Relaxed structures from a DFT study of these cases:
- a 2-atom Ni cluster on Cu(111)
- a single Ni adatom on Cu(111)
- a 3-atom Ni cluster on Cu(111)
- a 4-atom Ni cluster on Cu(111)
- a 5-atom Ni cluster on Cu(111)
- a 6-atom Ni cluster on Cu(111)

They can include metastable forms and reference structures, such as a clean host or a free molecule. Learned potentials proposed many of the starting structures, and made any amorphous part.

A slab (Cu64Ni, net moment 1.1 μB), relaxed in r2SCAN+rVV10 with the first 32 atoms held:
65
Lattice="10.0709 0 0 5.0354 8.7217 0 0 0 24.7" pbc="T T F"
Cu 1.259 0.727 2
Cu 3.777 0.727 2
Cu 6.294 0.727 2
Cu 8.812 0.727 2
Cu 2.518 2.907 2
Cu 5.035 2.907 2
Cu 7.553 2.907 2
Cu 10.071 2.907 2
Cu 3.777 5.088 2
Cu 6.294 5.088 2
Cu 8.812 5.088 2
Cu 11.33 5.088 2
Cu 5.035 7.268 2
Cu 7.553 7.268 2
Cu 10.071 7.268 2
Cu 12.589 7.268 2
Cu 2.518 1.454 4.056
Cu 5.035 1.454 4.056
Cu 7.553 1.454 4.056
Cu 10.071 1.454 4.056
Cu 3.777 3.634 4.056
Cu 6.294 3.634 4.056
Cu 8.812 3.634 4.056
Cu 11.33 3.634 4.056
Cu 5.035 5.814 4.056
Cu 7.553 5.814 4.056
Cu 10.071 5.814 4.056
Cu 12.589 5.814 4.056
Cu 6.294 7.995 4.056
Cu 8.812 7.995 4.056
Cu 11.33 7.995 4.056
Cu 13.848 7.995 4.056
Cu 0.016 0.009 6.086
Cu 2.531 0.007 6.076
Cu 5.05 0.008 6.083
Cu 7.568 0.009 6.084
Cu 1.272 2.187 6.076
Cu 3.789 2.187 6.076
Cu 6.303 2.19 6.097
Cu 8.83 2.19 6.097
Cu 2.533 4.368 6.084
Cu 5.049 4.362 6.097
Cu 7.568 4.369 6.09
Cu 10.087 4.364 6.098
Cu 3.793 6.549 6.084
Cu 11.344 6.549 6.084
Cu 6.312 6.551 6.097
Cu 8.823 6.552 6.097
Cu 1.25 0.721 8.107
Cu 3.825 0.714 8.104
Cu 6.319 0.733 8.117
Cu 8.821 0.733 8.118
Cu 5.039 2.908 8.149
Cu 7.569 2.917 8.122
Cu 10.098 2.91 8.147
Cu 2.531 2.954 8.105
Cu 3.795 5.105 8.118
Cu 6.312 5.095 8.122
Cu 8.826 5.095 8.124
Cu 11.343 5.106 8.118
Cu 5.046 7.272 8.118
Cu 7.569 7.289 8.147
Cu 10.094 7.269 8.118
Cu 12.605 7.277 8.116
Ni 2.559 1.475 9.916

A slab (Cu64Ni, net moment 1.1 μB), relaxed in r2SCAN+rVV10 with the first 32 atoms held:
65
Lattice="10.0709 0 0 5.0354 8.7217 0 0 0 24.7" pbc="T T F"
Cu 1.259 0.727 2
Cu 3.777 0.727 2
Cu 6.294 0.727 2
Cu 8.812 0.727 2
Cu 2.518 2.907 2
Cu 5.035 2.907 2
Cu 7.553 2.907 2
Cu 10.071 2.907 2
Cu 3.777 5.088 2
Cu 6.294 5.088 2
Cu 8.812 5.088 2
Cu 11.33 5.088 2
Cu 5.035 7.268 2
Cu 7.553 7.268 2
Cu 10.071 7.268 2
Cu 12.589 7.268 2
Cu 2.518 1.454 4.056
Cu 5.035 1.454 4.056
Cu 7.553 1.454 4.056
Cu 10.071 1.454 4.056
Cu 3.777 3.634 4.056
Cu 6.294 3.634 4.056
Cu 8.812 3.634 4.056
Cu 11.33 3.634 4.056
Cu 5.035 5.814 4.056
Cu 7.553 5.814 4.056
Cu 10.071 5.814 4.056
Cu 12.589 5.814 4.056
Cu 6.294 7.995 4.056
Cu 8.812 7.995 4.056
Cu 11.33 7.995 4.056
Cu 13.848 7.995 4.056
Cu 0.017 0.007 6.086
Cu 2.529 0.004 6.089
Cu 5.048 0.006 6.09
Cu 7.569 0.007 6.09
Cu 1.274 2.184 6.095
Cu 3.789 2.188 6.087
Cu 6.309 2.19 6.09
Cu 8.829 2.189 6.086
Cu 2.537 4.371 6.096
Cu 5.049 4.37 6.088
Cu 7.569 4.371 6.086
Cu 10.082 4.371 6.095
Cu 3.792 6.547 6.088
Cu 6.307 6.548 6.066
Cu 8.822 6.547 6.089
Cu 11.343 6.547 6.087
Cu 1.275 0.727 8.145
Cu 3.797 0.741 8.118
Cu 6.31 0.735 8.121
Cu 8.823 0.742 8.117
Cu 2.534 2.916 8.121
Cu 5.048 2.909 8.118
Cu 7.573 2.908 8.117
Cu 10.088 2.916 8.121
Cu 3.804 5.103 8.148
Cu 6.315 5.062 8.105
Cu 8.821 5.1 8.145
Cu 11.346 5.096 8.12
Cu 5.024 7.297 8.105
Cu 7.595 7.291 8.115
Cu 10.094 7.277 8.118
Cu 12.597 7.277 8.118
Ni 6.283 6.534 9.925

A slab (Cu64Ni, net moment 0.5 μB), relaxed in RPBE with the first 32 atoms held:
65
Lattice="10.3891 0 0 5.1946 8.9972 0 0 0 25.4805" pbc="T T F"
Cu 1.299 0.75 2.063
Cu 3.896 0.75 2.063
Cu 6.493 0.75 2.063
Cu 9.091 0.75 2.063
Cu 2.598 2.999 2.063
Cu 5.194 2.999 2.063
Cu 7.792 2.999 2.063
Cu 10.389 2.999 2.063
Cu 3.896 5.249 2.063
Cu 6.493 5.249 2.063
Cu 9.091 5.249 2.063
Cu 11.688 5.249 2.063
Cu 5.194 7.498 2.063
Cu 7.792 7.498 2.063
Cu 10.389 7.498 2.063
Cu 12.987 7.498 2.063
Cu 2.598 1.5 4.184
Cu 5.194 1.5 4.184
Cu 7.792 1.5 4.184
Cu 10.389 1.5 4.184
Cu 3.896 3.749 4.184
Cu 6.493 3.749 4.184
Cu 9.091 3.749 4.184
Cu 11.688 3.749 4.184
Cu 5.194 5.998 4.184
Cu 7.792 5.998 4.184
Cu 10.389 5.998 4.184
Cu 12.987 5.998 4.184
Cu 6.493 8.248 4.184
Cu 9.091 8.248 4.184
Cu 11.688 8.248 4.184
Cu 14.286 8.248 4.184
Cu 0.007 0.004 6.275
Cu 2.6 0.003 6.266
Cu 5.195 0.003 6.273
Cu 7.795 0.003 6.27
Cu 1.302 2.25 6.266
Cu 3.897 2.25 6.266
Cu 6.489 2.253 6.286
Cu 9.098 2.253 6.285
Cu 2.6 4.497 6.273
Cu 5.196 4.494 6.286
Cu 7.794 4.5 6.277
Cu 10.393 4.494 6.285
Cu 3.9 6.749 6.27
Cu 11.69 6.749 6.27
Cu 6.5 6.753 6.285
Cu 9.089 6.753 6.285
Cu 1.271 0.734 8.37
Cu 3.935 0.729 8.363
Cu 6.508 0.748 8.366
Cu 9.085 0.749 8.366
Cu 2.599 3.043 8.364
Cu 5.183 2.992 8.404
Cu 7.795 3.002 8.374
Cu 10.404 2.994 8.4
Cu 6.498 5.249 8.374
Cu 9.092 5.249 8.373
Cu 3.902 5.261 8.366
Cu 11.688 5.262 8.366
Cu 5.191 7.493 8.366
Cu 7.796 7.513 8.4
Cu 10.401 7.492 8.365
Cu 12.991 7.5 8.364
Ni 2.612 1.507 10.159

A slab (Cu64Ni2, net moment 1.8 μB), relaxed in r2SCAN+rVV10 with the first 32 atoms held:
66
Lattice="10.0709 0 0 5.0354 8.7217 0 0 0 24.7" pbc="T T F"
Cu 1.259 0.727 2
Cu 3.777 0.727 2
Cu 6.294 0.727 2
Cu 8.812 0.727 2
Cu 2.518 2.907 2
Cu 5.035 2.907 2
Cu 7.553 2.907 2
Cu 10.071 2.907 2
Cu 3.777 5.088 2
Cu 6.294 5.088 2
Cu 8.812 5.088 2
Cu 11.33 5.088 2
Cu 5.035 7.268 2
Cu 7.553 7.268 2
Cu 10.071 7.268 2
Cu 12.589 7.268 2
Cu 2.518 1.454 4.056
Cu 5.035 1.454 4.056
Cu 7.553 1.454 4.056
Cu 10.071 1.454 4.056
Cu 3.777 3.634 4.056
Cu 6.294 3.634 4.056
Cu 8.812 3.634 4.056
Cu 11.33 3.634 4.056
Cu 5.035 5.814 4.056
Cu 7.553 5.814 4.056
Cu 10.071 5.814 4.056
Cu 12.589 5.814 4.056
Cu 6.294 7.995 4.056
Cu 8.812 7.995 4.056
Cu 11.33 7.995 4.056
Cu 13.848 7.995 4.056
Cu 0.001 -0.001 6.082
Cu 5.037 0.005 6.091
Cu 7.55 0.004 6.091
Cu 3.768 2.178 6.068
Cu 6.295 2.18 6.069
Cu 8.808 2.182 6.09
Cu 11.328 2.181 6.09
Cu 2.52 4.359 6.103
Cu 5.033 4.37 6.069
Cu 7.55 4.358 6.091
Cu 10.066 4.363 6.096
Cu 6.296 6.541 6.086
Cu 8.813 6.541 6.101
Cu 11.325 6.545 6.096
Cu 13.846 6.543 6.09
Cu 7.554 8.72 6.085
Cu 4.979 2.94 8.04
Cu 1.255 0.722 8.117
Cu 3.757 0.717 8.124
Cu 6.326 0.715 8.131
Cu 8.829 0.717 8.113
Cu 2.504 2.901 8.138
Cu 7.581 2.887 8.129
Cu 10.077 2.907 8.121
Cu 3.775 5.103 8.137
Cu 6.294 5.108 8.127
Cu 8.805 5.085 8.145
Cu 11.325 5.091 8.124
Cu 5.038 7.273 8.117
Cu 7.55 7.269 8.123
Cu 10.07 7.277 8.145
Cu 12.592 7.263 8.121
Ni 5.083 1.576 9.948
Ni 6.213 3.522 9.949

A slab (Cu64Ni2, net moment 1.5 μB), relaxed in r2SCAN+rVV10 with the first 32 atoms held:
66
Lattice="10.0709 0 0 5.0354 8.7217 0 0 0 24.7" pbc="T T F"
Cu 1.259 0.727 2
Cu 3.777 0.727 2
Cu 6.294 0.727 2
Cu 8.812 0.727 2
Cu 2.518 2.907 2
Cu 5.035 2.907 2
Cu 7.553 2.907 2
Cu 10.071 2.907 2
Cu 3.777 5.088 2
Cu 6.294 5.088 2
Cu 8.812 5.088 2
Cu 11.33 5.088 2
Cu 5.035 7.268 2
Cu 7.553 7.268 2
Cu 10.071 7.268 2
Cu 12.589 7.268 2
Cu 2.518 1.454 4.056
Cu 5.035 1.454 4.056
Cu 7.553 1.454 4.056
Cu 10.071 1.454 4.056
Cu 3.777 3.634 4.056
Cu 6.294 3.634 4.056
Cu 8.812 3.634 4.056
Cu 11.33 3.634 4.056
Cu 5.035 5.814 4.056
Cu 7.553 5.814 4.056
Cu 10.071 5.814 4.056
Cu 12.589 5.814 4.056
Cu 6.294 7.995 4.056
Cu 8.812 7.995 4.056
Cu 11.33 7.995 4.056
Cu 13.848 7.995 4.056
Cu 12.572 8.714 6.047
Cu 2.506 0.002 6.104
Cu 1.263 2.175 6.088
Cu 3.783 2.184 6.101
Cu 6.312 2.193 6.103
Cu 8.81 2.19 6.066
Cu 7.56 4.329 6.133
Cu 5.035 4.362 6.098
Cu 10.077 4.38 6.069
Cu 12.589 4.365 6.098
Cu 6.295 6.523 6.097
Cu 8.805 6.535 6.093
Cu 11.332 6.556 6.104
Cu 13.837 6.558 6.119
Cu 5.064 8.706 6.051
Cu 10.047 8.72 6.067
Cu 8.844 0.651 7.95
Cu 3.741 0.731 8.123
Cu 6.21 0.723 8.055
Cu 2.526 2.921 8.136
Cu 5.05 2.91 8.138
Cu 10.108 2.989 8.06
Cu 3.782 5.097 8.131
Cu 6.312 5.056 8.138
Cu 8.81 5.085 8.134
Cu 11.346 5.126 8.121
Cu 5.057 7.246 8.141
Cu 7.545 7.266 8.126
Cu 10.047 7.27 8.128
Cu 1.238 0.751 8.198
Cu 12.57 7.31 8.217
Cu 7.614 2.806 8.326
Ni 7.6 0.624 9.899
Ni 9.617 1.663 9.88

A slab (Cu64Ni2, net moment 1.2 μB), relaxed in RPBE with the first 32 atoms held:
66
Lattice="10.3891 0 0 5.1946 8.9972 0 0 0 25.4805" pbc="T T F"
Cu 1.299 0.75 2.063
Cu 3.896 0.75 2.063
Cu 6.493 0.75 2.063
Cu 9.091 0.75 2.063
Cu 2.598 2.999 2.063
Cu 5.194 2.999 2.063
Cu 7.792 2.999 2.063
Cu 10.389 2.999 2.063
Cu 3.896 5.249 2.063
Cu 6.493 5.249 2.063
Cu 9.091 5.249 2.063
Cu 11.688 5.249 2.063
Cu 5.194 7.498 2.063
Cu 7.792 7.498 2.063
Cu 10.389 7.498 2.063
Cu 12.987 7.498 2.063
Cu 2.598 1.5 4.184
Cu 5.194 1.5 4.184
Cu 7.792 1.5 4.184
Cu 10.389 1.5 4.184
Cu 3.896 3.749 4.184
Cu 6.493 3.749 4.184
Cu 9.091 3.749 4.184
Cu 11.688 3.749 4.184
Cu 5.194 5.998 4.184
Cu 7.792 5.998 4.184
Cu 10.389 5.998 4.184
Cu 12.987 5.998 4.184
Cu 6.493 8.248 4.184
Cu 9.091 8.248 4.184
Cu 11.688 8.248 4.184
Cu 14.286 8.248 4.184
Cu 2.602 0 6.272
Cu 5.197 0.006 6.279
Cu 7.786 0.006 6.28
Cu 3.89 2.247 6.256
Cu 6.495 2.248 6.258
Cu 11.687 2.25 6.275
Cu 9.083 2.252 6.279
Cu 2.602 4.496 6.29
Cu 5.193 4.505 6.257
Cu 7.787 4.494 6.279
Cu 10.385 4.5 6.281
Cu 6.496 6.744 6.272
Cu 9.094 6.746 6.288
Cu 14.284 6.749 6.275
Cu 11.685 6.751 6.281
Cu 5.197 8.996 6.266
Cu 5.14 3.03 8.292
Cu 1.297 0.744 8.361
Cu 3.877 0.743 8.381
Cu 6.525 0.73 8.395
Cu 9.11 0.738 8.357
Cu 2.585 2.991 8.387
Cu 7.827 2.982 8.393
Cu 10.399 2.997 8.367
Cu 9.084 5.245 8.39
Cu 3.896 5.263 8.387
Cu 6.49 5.267 8.383
Cu 11.685 5.25 8.371
Cu 5.198 7.502 8.361
Cu 7.79 7.498 8.365
Cu 10.389 7.506 8.391
Cu 12.993 7.491 8.367
Ni 5.254 1.617 10.226
Ni 6.424 3.632 10.225

A slab (Cu64Ni3, net moment 2.7 μB), relaxed in r2SCAN+rVV10 with the first 32 atoms held:
67
Lattice="10.0709 0 0 5.0354 8.7217 0 0 0 24.7" pbc="T T F"
Cu 1.259 0.727 2
Cu 3.777 0.727 2
Cu 6.294 0.727 2
Cu 8.812 0.727 2
Cu 2.518 2.907 2
Cu 5.035 2.907 2
Cu 7.553 2.907 2
Cu 10.071 2.907 2
Cu 3.777 5.088 2
Cu 6.294 5.088 2
Cu 8.812 5.088 2
Cu 11.33 5.088 2
Cu 5.035 7.268 2
Cu 7.553 7.268 2
Cu 10.071 7.268 2
Cu 12.589 7.268 2
Cu 2.518 1.454 4.056
Cu 5.035 1.454 4.056
Cu 7.553 1.454 4.056
Cu 10.071 1.454 4.056
Cu 3.777 3.634 4.056
Cu 6.294 3.634 4.056
Cu 8.812 3.634 4.056
Cu 11.33 3.634 4.056
Cu 5.035 5.814 4.056
Cu 7.553 5.814 4.056
Cu 10.071 5.814 4.056
Cu 12.589 5.814 4.056
Cu 6.294 7.995 4.056
Cu 8.812 7.995 4.056
Cu 11.33 7.995 4.056
Cu 13.848 7.995 4.056
Cu 0.004 0.003 6.075
Cu 2.524 0 6.083
Cu 5.039 0.002 6.095
Cu 7.555 0 6.082
Cu 1.262 2.186 6.084
Cu 3.777 2.181 6.104
Cu 6.303 2.181 6.103
Cu 8.818 2.186 6.083
Cu 2.521 4.364 6.095
Cu 5.04 4.368 6.104
Cu 7.558 4.364 6.096
Cu 10.075 4.363 6.087
Cu 3.777 6.543 6.082
Cu 6.302 6.543 6.082
Cu 8.817 6.544 6.087
Cu 11.333 6.544 6.086
Cu 3.795 0.725 8.141
Cu 6.288 0.725 8.141
Cu 1.318 0.761 8.088
Cu 8.763 0.76 8.085
Cu 2.525 2.925 8.141
Cu 5.042 2.911 8.126
Cu 7.559 2.925 8.142
Cu 10.078 2.931 8.138
Cu 3.772 5.084 8.141
Cu 6.312 5.083 8.142
Cu 8.824 5.095 8.122
Cu 11.332 5.097 8.122
Cu 5.041 7.209 8.083
Cu 7.577 7.261 8.136
Cu 10.077 7.266 8.122
Cu 12.576 7.261 8.133
Ni 10.071 1.33 9.992
Ni 6.193 8.053 9.99
Ni 13.952 8.051 9.988

A slab (Cu64Ni3, net moment 2.7 μB), relaxed in r2SCAN+rVV10 with the first 32 atoms held:
67
Lattice="10.0709 0 0 5.0354 8.7217 0 0 0 24.7" pbc="T T F"
Cu 1.259 0.727 2
Cu 3.777 0.727 2
Cu 6.294 0.727 2
Cu 8.812 0.727 2
Cu 2.518 2.907 2
Cu 5.035 2.907 2
Cu 7.553 2.907 2
Cu 10.071 2.907 2
Cu 3.777 5.088 2
Cu 6.294 5.088 2
Cu 8.812 5.088 2
Cu 11.33 5.088 2
Cu 5.035 7.268 2
Cu 7.553 7.268 2
Cu 10.071 7.268 2
Cu 12.589 7.268 2
Cu 2.518 1.454 4.056
Cu 5.035 1.454 4.056
Cu 7.553 1.454 4.056
Cu 10.071 1.454 4.056
Cu 3.777 3.634 4.056
Cu 6.294 3.634 4.056
Cu 8.812 3.634 4.056
Cu 11.33 3.634 4.056
Cu 5.035 5.814 4.056
Cu 7.553 5.814 4.056
Cu 10.071 5.814 4.056
Cu 12.589 5.814 4.056
Cu 6.294 7.995 4.056
Cu 8.812 7.995 4.056
Cu 11.33 7.995 4.056
Cu 13.848 7.995 4.056
Cu 7.553 0.002 6.091
Cu 10.068 0.002 6.092
Cu 1.264 2.175 6.079
Cu 3.775 2.183 6.093
Cu 6.286 2.175 6.079
Cu 8.81 2.182 6.078
Cu 5.037 4.359 6.091
Cu 7.554 4.359 6.078
Cu 10.067 4.358 6.078
Cu 12.584 4.36 6.092
Cu 6.294 6.538 6.091
Cu 8.81 6.548 6.079
Cu 11.326 6.538 6.091
Cu 13.846 6.54 6.097
Cu 7.549 8.719 6.093
Cu 10.072 8.719 6.093
Cu 1.261 0.714 8.135
Cu 3.774 0.726 8.119
Cu 6.288 0.714 8.135
Cu 8.81 0.706 8.142
Cu 2.528 2.908 8.135
Cu 5.021 2.908 8.135
Cu 7.501 2.877 8.084
Cu 10.119 2.877 8.085
Cu 3.774 5.089 8.122
Cu 6.275 5.096 8.142
Cu 8.809 5.144 8.085
Cu 11.344 5.096 8.142
Cu 5.031 7.266 8.122
Cu 7.543 7.276 8.135
Cu 10.077 7.276 8.135
Cu 12.589 7.265 8.122
Ni 8.809 2.301 9.999
Ni 7.655 4.299 9.999
Ni 9.962 4.299 9.999

A slab (Cu64Ni3, net moment 2.7 μB), relaxed in r2SCAN+rVV10 with the first 32 atoms held:
67
Lattice="10.0709 0 0 5.0354 8.7217 0 0 0 24.7" pbc="T T F"
Cu 1.259 0.727 2
Cu 3.777 0.727 2
Cu 6.294 0.727 2
Cu 8.812 0.727 2
Cu 2.518 2.907 2
Cu 5.035 2.907 2
Cu 7.553 2.907 2
Cu 10.071 2.907 2
Cu 3.777 5.088 2
Cu 6.294 5.088 2
Cu 8.812 5.088 2
Cu 11.33 5.088 2
Cu 5.035 7.268 2
Cu 7.553 7.268 2
Cu 10.071 7.268 2
Cu 12.589 7.268 2
Cu 2.518 1.454 4.056
Cu 5.035 1.454 4.056
Cu 7.553 1.454 4.056
Cu 10.071 1.454 4.056
Cu 3.777 3.634 4.056
Cu 6.294 3.634 4.056
Cu 8.812 3.634 4.056
Cu 11.33 3.634 4.056
Cu 5.035 5.814 4.056
Cu 7.553 5.814 4.056
Cu 10.071 5.814 4.056
Cu 12.589 5.814 4.056
Cu 6.294 7.995 4.056
Cu 8.812 7.995 4.056
Cu 11.33 7.995 4.056
Cu 13.848 7.995 4.056
Cu 0.002 0.004 6.093
Cu 2.517 0.003 6.093
Cu 7.557 -0.001 6.094
Cu 3.784 2.177 6.081
Cu 6.295 2.184 6.094
Cu 8.806 2.177 6.081
Cu 11.33 2.184 6.079
Cu 5.034 4.361 6.093
Cu 7.558 4.362 6.093
Cu 10.075 4.36 6.08
Cu 12.587 4.36 6.078
Cu 3.776 6.54 6.092
Cu 6.295 6.542 6.097
Cu 8.815 6.539 6.093
Cu 11.331 6.55 6.08
Cu 10.069 8.72 6.094
Cu 1.26 0.709 8.143
Cu 3.781 0.717 8.137
Cu 6.295 0.728 8.12
Cu 8.809 0.717 8.138
Cu 2.568 2.879 8.086
Cu 5.047 2.91 8.137
Cu 7.54 2.91 8.133
Cu 10.021 2.879 8.089
Cu 3.795 5.098 8.141
Cu 6.296 5.092 8.124
Cu 8.797 5.097 8.146
Cu 11.333 5.147 8.087
Cu 5.04 7.268 8.123
Cu 7.553 7.267 8.124
Cu 10.064 7.278 8.136
Cu 12.598 7.279 8.137
Ni 11.331 2.304 10.003
Ni 10.181 4.304 10.002
Ni 12.488 4.3 10

A slab (Cu64Ni3, net moment 1.9 μB), relaxed in RPBE with the first 32 atoms held:
67
Lattice="10.3891 0 0 5.1946 8.9972 0 0 0 25.4805" pbc="T T F"
Cu 1.299 0.75 2.063
Cu 3.896 0.75 2.063
Cu 6.493 0.75 2.063
Cu 9.091 0.75 2.063
Cu 2.598 2.999 2.063
Cu 5.194 2.999 2.063
Cu 7.792 2.999 2.063
Cu 10.389 2.999 2.063
Cu 3.896 5.249 2.063
Cu 6.493 5.249 2.063
Cu 9.091 5.249 2.063
Cu 11.688 5.249 2.063
Cu 5.194 7.498 2.063
Cu 7.792 7.498 2.063
Cu 10.389 7.498 2.063
Cu 12.987 7.498 2.063
Cu 2.598 1.5 4.184
Cu 5.194 1.5 4.184
Cu 7.792 1.5 4.184
Cu 10.389 1.5 4.184
Cu 3.896 3.749 4.184
Cu 6.493 3.749 4.184
Cu 9.091 3.749 4.184
Cu 11.688 3.749 4.184
Cu 5.194 5.998 4.184
Cu 7.792 5.998 4.184
Cu 10.389 5.998 4.184
Cu 12.987 5.998 4.184
Cu 6.493 8.248 4.184
Cu 9.091 8.248 4.184
Cu 11.688 8.248 4.184
Cu 14.286 8.248 4.184
Cu 0.001 0.001 6.257
Cu 5.195 0 6.278
Cu 3.893 2.248 6.286
Cu 6.498 2.248 6.286
Cu 9.093 2.251 6.269
Cu 11.687 2.251 6.269
Cu 2.598 4.499 6.278
Cu 5.195 4.504 6.286
Cu 7.793 4.499 6.278
Cu 10.39 4.497 6.272
Cu 6.496 6.75 6.269
Cu 9.09 6.749 6.272
Cu 11.69 6.749 6.272
Cu 14.284 6.75 6.269
Cu 7.792 8.996 6.269
Cu 12.987 8.996 6.269
Cu 1.356 0.783 8.338
Cu 9.036 0.782 8.337
Cu 5.196 7.435 8.336
Cu 3.91 0.745 8.384
Cu 6.481 0.745 8.384
Cu 2.6 3.014 8.384
Cu 5.196 3 8.37
Cu 7.792 3.014 8.384
Cu 10.391 3.019 8.388
Cu 3.886 5.241 8.384
Cu 6.506 5.241 8.384
Cu 9.097 5.252 8.365
Cu 11.684 5.252 8.365
Cu 7.81 7.489 8.387
Cu 10.39 7.493 8.365
Cu 12.97 7.488 8.387
Ni 10.388 1.364 10.277
Ni 6.377 8.313 10.276
Ni 14.4 8.312 10.276

A slab (Cu64Ni4, net moment 3.7 μB), relaxed in r2SCAN+rVV10 with the first 32 atoms held:
68
Lattice="10.0709 0 0 5.0354 8.7217 0 0 0 24.7" pbc="T T F"
Cu 1.259 0.727 2
Cu 3.777 0.727 2
Cu 6.294 0.727 2
Cu 8.812 0.727 2
Cu 2.518 2.907 2
Cu 5.035 2.907 2
Cu 7.553 2.907 2
Cu 10.071 2.907 2
Cu 3.777 5.088 2
Cu 6.294 5.088 2
Cu 8.812 5.088 2
Cu 11.33 5.088 2
Cu 5.035 7.268 2
Cu 7.553 7.268 2
Cu 10.071 7.268 2
Cu 12.589 7.268 2
Cu 2.518 1.454 4.056
Cu 5.035 1.454 4.056
Cu 7.553 1.454 4.056
Cu 10.071 1.454 4.056
Cu 3.777 3.634 4.056
Cu 6.294 3.634 4.056
Cu 8.812 3.634 4.056
Cu 11.33 3.634 4.056
Cu 5.035 5.814 4.056
Cu 7.553 5.814 4.056
Cu 10.071 5.814 4.056
Cu 12.589 5.814 4.056
Cu 6.294 7.995 4.056
Cu 8.812 7.995 4.056
Cu 11.33 7.995 4.056
Cu 13.848 7.995 4.056
Cu 0.006 0.005 6.113
Cu 2.522 -0.001 6.101
Cu 5.038 0.004 6.093
Cu 7.556 0.004 6.099
Cu 1.269 2.178 6.084
Cu 3.777 2.187 6.092
Cu 6.295 2.185 6.091
Cu 8.813 2.184 6.09
Cu 2.528 4.361 6.082
Cu 5.045 4.368 6.101
Cu 7.551 4.359 6.073
Cu 10.085 4.358 6.067
Cu 3.78 6.544 6.111
Cu 6.305 6.543 6.102
Cu 11.331 6.546 6.092
Cu 8.819 6.554 6.073
Cu 8.818 5.094 8.022
Cu 3.784 0.745 8.124
Cu 6.294 0.74 8.127
Cu 8.808 0.724 8.146
Cu 10.078 2.846 8.095
Cu 5.032 2.911 8.126
Cu 7.531 2.896 8.143
Cu 3.787 5.088 8.14
Cu 11.393 5.12 8.099
Cu 5.048 7.269 8.15
Cu 12.596 7.288 8.145
Cu 1.276 0.724 8.151
Cu 2.527 2.909 8.152
Cu 6.283 5.087 8.162
Cu 7.559 7.298 8.156
Cu 10.08 7.305 8.15
Ni 8.866 3.695 10.006
Ni 11.195 3.705 10.014
Ni 10.061 5.733 10.009
Ni 7.704 5.761 10.008

A slab (Cu64Ni4, net moment 3.8 μB), relaxed in r2SCAN+rVV10 with the first 32 atoms held:
68
Lattice="10.0709 0 0 5.0354 8.7217 0 0 0 24.7" pbc="T T F"
Cu 1.259 0.727 2
Cu 3.777 0.727 2
Cu 6.294 0.727 2
Cu 8.812 0.727 2
Cu 2.518 2.907 2
Cu 5.035 2.907 2
Cu 7.553 2.907 2
Cu 10.071 2.907 2
Cu 3.777 5.088 2
Cu 6.294 5.088 2
Cu 8.812 5.088 2
Cu 11.33 5.088 2
Cu 5.035 7.268 2
Cu 7.553 7.268 2
Cu 10.071 7.268 2
Cu 12.589 7.268 2
Cu 2.518 1.454 4.056
Cu 5.035 1.454 4.056
Cu 7.553 1.454 4.056
Cu 10.071 1.454 4.056
Cu 3.777 3.634 4.056
Cu 6.294 3.634 4.056
Cu 8.812 3.634 4.056
Cu 11.33 3.634 4.056
Cu 5.035 5.814 4.056
Cu 7.553 5.814 4.056
Cu 10.071 5.814 4.056
Cu 12.589 5.814 4.056
Cu 6.294 7.995 4.056
Cu 8.812 7.995 4.056
Cu 11.33 7.995 4.056
Cu 13.848 7.995 4.056
Cu 2.519 0 6.098
Cu 5.037 0 6.094
Cu 7.555 0.01 6.082
Cu 3.777 2.182 6.094
Cu 6.299 2.183 6.102
Cu 8.818 2.182 6.098
Cu 11.328 2.185 6.097
Cu 2.526 4.357 6.072
Cu 5.045 4.358 6.082
Cu 7.557 4.365 6.098
Cu 10.063 4.356 6.066
Cu 6.288 6.541 6.1
Cu 8.815 6.538 6.097
Cu 13.845 6.54 6.082
Cu 11.331 6.55 6.072
Cu 5.033 8.717 6.1
Cu 11.328 5.086 8.025
Cu 1.258 0.72 8.124
Cu 3.774 0.725 8.126
Cu 6.288 0.738 8.14
Cu 8.818 0.735 8.138
Cu 2.524 2.88 8.149
Cu 5.042 2.897 8.14
Cu 7.56 2.911 8.142
Cu 3.831 5.058 8.1
Cu 6.304 5.089 8.138
Cu 7.547 7.271 8.124
Cu 10.05 7.288 8.149
Cu 12.591 7.33 8.1
Cu 10.067 2.891 8.157
Cu 8.796 5.092 8.158
Cu 5.037 7.269 8.163
Ni 10.203 4.435 10.02
Ni 12.563 4.434 10.019
Ni 11.38 6.482 10.018
Ni 13.701 6.457 10.029
